Relaxed structures from a DFT study of SOCl2 adsorbed on bare Ru(0001)

They can include metastable forms and reference structures, such as a clean host or a free molecule. Learned potentials proposed many of the starting structures, and made any amorphous part.

A slab (Cl2ORu64S), relaxed in r2SCAN+rVV10 with the first 32 atoms held:
68
Lattice="10.788 0 0 -5.394 9.3427 0 0 0 27" pbc="T T F"
Ru 0 1.557 5
Ru 2.697 1.557 5
Ru 5.394 1.557 5
Ru 8.091 1.557 5
Ru -1.349 3.893 5
Ru 1.349 3.893 5
Ru 4.045 3.893 5
Ru 6.743 3.893 5
Ru -2.697 6.229 5
Ru 0 6.229 5
Ru 2.697 6.229 5
Ru 5.394 6.229 5
Ru -4.045 8.564 5
Ru -1.349 8.564 5
Ru 1.349 8.564 5
Ru 4.045 8.564 5
Ru 1.349 0.779 7.126
Ru 4.045 0.779 7.126
Ru 6.743 0.779 7.126
Ru 9.44 0.779 7.126
Ru 0 3.114 7.126
Ru 2.697 3.114 7.126
Ru 5.394 3.114 7.126
Ru 8.091 3.114 7.126
Ru -1.349 5.45 7.126
Ru 1.349 5.45 7.126
Ru 4.045 5.45 7.126
Ru 6.743 5.45 7.126
Ru -2.697 7.786 7.126
Ru 0 7.786 7.126
Ru 2.697 7.786 7.126
Ru 5.394 7.786 7.126
Ru 2.707 1.545 9.248
Ru 0.011 1.554 9.236
Ru 8.104 1.553 9.247
Ru -1.344 3.895 9.225
Ru 1.347 3.888 9.24
Ru 4.065 3.889 9.242
Ru -0.003 6.228 9.249
Ru 2.704 6.231 9.249
Ru 5.404 6.22 9.249
Ru -4.036 8.566 9.231
Ru 1.357 8.551 9.248
Ru 4.045 8.563 9.25
Ru 5.398 1.555 9.252
Ru 6.747 3.885 9.259
Ru -2.685 6.22 9.251
Ru -1.332 8.569 9.255
Ru 1.367 0.8 11.343
Ru 4.068 0.773 11.294
Ru 6.727 0.776 11.287
Ru 9.413 0.761 11.332
Ru -0.013 3.116 11.344
Ru 2.731 3.13 11.296
Ru 5.425 3.075 11.288
Ru 8.078 3.116 11.286
Ru -1.321 5.42 11.285
Ru 4.03 5.437 11.289
Ru 1.352 5.456 11.315
Ru 6.768 5.452 11.308
Ru -2.694 7.787 11.306
Ru 0.01 7.793 11.292
Ru 2.672 7.799 11.288
Ru 5.408 7.766 11.29
S 0.383 1.784 13.193
Cl 2.739 4.694 13.235
Cl 6.734 7.011 13.229
O 9.787 0.964 13.335

A slab (Cl2ORu64S), relaxed in r2SCAN+rVV10 with the first 32 atoms held:
68
Lattice="10.788 0 0 -5.394 9.3427 0 0 0 27" pbc="T T F"
Ru 0 1.557 5
Ru 2.697 1.557 5
Ru 5.394 1.557 5
Ru 8.091 1.557 5
Ru -1.349 3.893 5
Ru 1.349 3.893 5
Ru 4.045 3.893 5
Ru 6.743 3.893 5
Ru -2.697 6.229 5
Ru 0 6.229 5
Ru 2.697 6.229 5
Ru 5.394 6.229 5
Ru -4.045 8.564 5
Ru -1.349 8.564 5
Ru 1.349 8.564 5
Ru 4.045 8.564 5
Ru 1.349 0.779 7.126
Ru 4.045 0.779 7.126
Ru 6.743 0.779 7.126
Ru 9.44 0.779 7.126
Ru 0 3.114 7.126
Ru 2.697 3.114 7.126
Ru 5.394 3.114 7.126
Ru 8.091 3.114 7.126
Ru -1.349 5.45 7.126
Ru 1.349 5.45 7.126
Ru 4.045 5.45 7.126
Ru 6.743 5.45 7.126
Ru -2.697 7.786 7.126
Ru 0 7.786 7.126
Ru 2.697 7.786 7.126
Ru 5.394 7.786 7.126
Ru 2.704 1.549 9.236
Ru 5.397 1.548 9.231
Ru 0 1.552 9.225
Ru 1.358 3.884 9.247
Ru 6.755 3.889 9.249
Ru -2.684 6.213 9.242
Ru 2.713 6.228 9.248
Ru 5.395 6.221 9.248
Ru -4.042 8.568 9.24
Ru -1.333 8.562 9.248
Ru 4.044 8.568 9.249
Ru 8.105 1.551 9.251
Ru -1.339 3.893 9.259
Ru 4.046 3.894 9.25
Ru 0.004 6.226 9.252
Ru 1.352 8.548 9.255
Ru 1.339 0.789 11.346
Ru 4.037 0.751 11.343
Ru 6.743 0.776 11.306
Ru 9.48 0.77 11.285
Ru -0.008 3.124 11.286
Ru 2.699 3.147 11.332
Ru 5.418 3.112 11.29
Ru 8.102 3.091 11.308
Ru -1.299 5.443 11.288
Ru 1.342 5.464 11.287
Ru 4.021 5.465 11.288
Ru 6.746 5.47 11.289
Ru -2.694 7.748 11.296
Ru 0.016 7.769 11.294
Ru 2.695 7.773 11.292
Ru 5.39 7.779 11.315
S 2.694 1.115 13.192
Cl 6.735 2.341 13.229
Cl 6.743 6.963 13.234
O 2.714 2.722 13.336

A slab (Cl2ORu64S), relaxed in r2SCAN+rVV10 with the first 32 atoms held:
68
Lattice="10.788 0 0 -5.394 9.3427 0 0 0 27" pbc="T T F"
Ru 0 1.56 5
Ru 2.7 1.56 5
Ru 5.39 1.56 5
Ru 8.09 1.56 5
Ru -1.35 3.89 5
Ru 1.35 3.89 5
Ru 4.04 3.89 5
Ru 6.74 3.89 5
Ru -2.7 6.23 5
Ru 0 6.23 5
Ru 2.7 6.23 5
Ru 5.39 6.23 5
Ru -4.04 8.56 5
Ru -1.35 8.56 5
Ru 1.35 8.56 5
Ru 4.04 8.56 5
Ru 1.35 0.78 7.13
Ru 4.04 0.78 7.13
Ru 6.74 0.78 7.13
Ru 9.44 0.78 7.13
Ru 0 3.11 7.13
Ru 2.7 3.11 7.13
Ru 5.39 3.11 7.13
Ru 8.09 3.11 7.13
Ru -1.35 5.45 7.13
Ru 1.35 5.45 7.13
Ru 4.04 5.45 7.13
Ru 6.74 5.45 7.13
Ru -2.7 7.79 7.13
Ru 0 7.79 7.13
Ru 2.7 7.79 7.13
Ru 5.39 7.79 7.13
Ru -1.346 3.88 9.229
Ru 1.349 3.892 9.249
Ru -2.688 6.219 9.24
Ru 0.003 6.227 9.236
Ru 5.393 6.221 9.249
Ru -4.047 8.572 9.248
Ru 1.348 8.561 9.234
Ru 2.704 1.548 9.259
Ru 0.012 1.554 9.264
Ru 5.388 1.556 9.258
Ru 8.098 1.558 9.256
Ru 4.06 3.891 9.25
Ru 6.751 3.879 9.254
Ru 2.702 6.218 9.258
Ru -1.336 8.57 9.255
Ru 4.056 8.567 9.251
Ru 1.368 0.822 11.295
Ru 4.044 0.798 11.3
Ru 6.744 0.768 11.313
Ru 9.428 0.795 11.313
Ru 0.006 3.095 11.291
Ru 2.708 3.098 11.29
Ru 5.383 3.116 11.296
Ru 8.108 3.15 11.29
Ru -1.345 5.431 11.343
Ru 1.374 5.432 11.334
Ru 4.045 5.41 11.289
Ru 6.736 5.449 11.316
Ru -2.723 7.802 11.3
Ru -0.023 7.786 11.346
Ru 2.709 7.804 11.291
Ru 5.415 7.77 11.293
S -0.387 6.434 13.193
Cl 6.697 7.03 13.237
Cl 2.698 9.338 13.234
O 1.016 5.653 13.343

A slab (Cl2ORu64S), relaxed in rev-vdW-DF2 with the first 32 atoms held:
68
Lattice="10.8452 0 0 -5.4226 9.3922 0 0 0 27.1431" pbc="T T F"
Ru 0 1.565 5.026
Ru 2.711 1.565 5.026
Ru 5.423 1.565 5.026
Ru 8.134 1.565 5.026
Ru -1.356 3.914 5.026
Ru 1.356 3.914 5.026
Ru 4.066 3.914 5.026
Ru 6.779 3.914 5.026
Ru -2.711 6.262 5.026
Ru 0 6.262 5.026
Ru 2.711 6.262 5.026
Ru 5.423 6.262 5.026
Ru -4.066 8.609 5.026
Ru -1.356 8.609 5.026
Ru 1.356 8.609 5.026
Ru 4.066 8.609 5.026
Ru 1.356 0.783 7.164
Ru 4.066 0.783 7.164
Ru 6.779 0.783 7.164
Ru 9.49 0.783 7.164
Ru 0 3.131 7.164
Ru 2.711 3.131 7.164
Ru 5.423 3.131 7.164
Ru 8.134 3.131 7.164
Ru -1.356 5.479 7.164
Ru 1.356 5.479 7.164
Ru 4.066 5.479 7.164
Ru 6.779 5.479 7.164
Ru -2.711 7.827 7.164
Ru 0 7.827 7.164
Ru 2.711 7.827 7.164
Ru 5.423 7.827 7.164
Ru 0.009 1.563 9.283
Ru 2.72 1.554 9.297
Ru 5.426 1.565 9.299
Ru 8.146 1.563 9.295
Ru -1.353 3.917 9.273
Ru 1.354 3.909 9.288
Ru 4.085 3.91 9.29
Ru 6.783 3.906 9.306
Ru -2.699 6.253 9.299
Ru -0.005 6.261 9.296
Ru 2.718 6.266 9.296
Ru 5.431 6.254 9.297
Ru -4.059 8.612 9.28
Ru -1.34 8.615 9.302
Ru 1.364 8.597 9.295
Ru 4.066 8.61 9.298
Ru 6.763 0.78 11.348
Ru 5.454 3.092 11.349
Ru 8.122 3.136 11.347
Ru -1.327 5.449 11.346
Ru 2.686 7.843 11.349
Ru 1.375 0.805 11.402
Ru 4.089 0.779 11.355
Ru 9.463 0.765 11.395
Ru -0.014 3.133 11.403
Ru 2.745 3.144 11.358
Ru 1.356 5.489 11.374
Ru 4.052 5.467 11.351
Ru 6.803 5.478 11.368
Ru -2.705 7.829 11.367
Ru 0.01 7.834 11.353
Ru 5.433 7.809 11.352
S 0.399 1.803 13.265
Cl 2.747 4.719 13.291
Cl 6.772 7.048 13.285
O 9.843 0.968 13.397

A slab (Cl2ORu64S), relaxed in vdW-DF2 with the first 32 atoms held:
68
Lattice="11.1785 0 0 -5.5893 9.6809 0 0 0 27.9774" pbc="T T F"
Ru 0 1.613 5.181
Ru 2.795 1.613 5.181
Ru 5.589 1.613 5.181
Ru 8.384 1.613 5.181
Ru -1.398 4.034 5.181
Ru 1.398 4.034 5.181
Ru 4.191 4.034 5.181
Ru 6.987 4.034 5.181
Ru -2.795 6.455 5.181
Ru 0 6.455 5.181
Ru 2.795 6.455 5.181
Ru 5.589 6.455 5.181
Ru -4.191 8.874 5.181
Ru -1.398 8.874 5.181
Ru 1.398 8.874 5.181
Ru 4.191 8.874 5.181
Ru 1.398 0.807 7.384
Ru 4.191 0.807 7.384
Ru 6.987 0.807 7.384
Ru 9.782 0.807 7.384
Ru 0 3.227 7.384
Ru 2.795 3.227 7.384
Ru 5.589 3.227 7.384
Ru 8.384 3.227 7.384
Ru -1.398 5.647 7.384
Ru 1.398 5.647 7.384
Ru 4.191 5.647 7.384
Ru 6.987 5.647 7.384
Ru -2.795 8.068 7.384
Ru 0 8.068 7.384
Ru 2.795 8.068 7.384
Ru 5.589 8.068 7.384
Ru 0.007 1.61 9.569
Ru 2.802 1.603 9.587
Ru 5.592 1.613 9.582
Ru 8.397 1.609 9.578
Ru -1.392 4.037 9.555
Ru 1.393 4.029 9.575
Ru 4.214 4.033 9.574
Ru 6.992 4.029 9.592
Ru -2.781 6.445 9.586
Ru 5.597 6.445 9.585
Ru -0.004 6.452 9.585
Ru 2.802 6.458 9.58
Ru -4.183 8.88 9.568
Ru -1.384 8.88 9.592
Ru 1.405 8.861 9.578
Ru 4.191 8.876 9.587
Ru 4.214 0.803 11.7
Ru 6.97 0.803 11.691
Ru 9.738 0.78 11.746
Ru 2.84 3.24 11.694
Ru 5.626 3.184 11.691
Ru 8.369 3.235 11.689
Ru -1.364 5.609 11.69
Ru 4.179 5.637 11.691
Ru 7.015 5.641 11.712
Ru 1.393 5.662 11.719
Ru 5.596 8.048 11.693
Ru -2.784 8.076 11.711
Ru 0.011 8.075 11.698
Ru 2.765 8.085 11.692
Ru 1.423 0.836 11.757
Ru -0.012 3.229 11.758
S 0.421 1.867 13.683
Cl 2.854 4.873 13.748
Cl 6.977 7.258 13.74
O 10.178 1.013 13.782
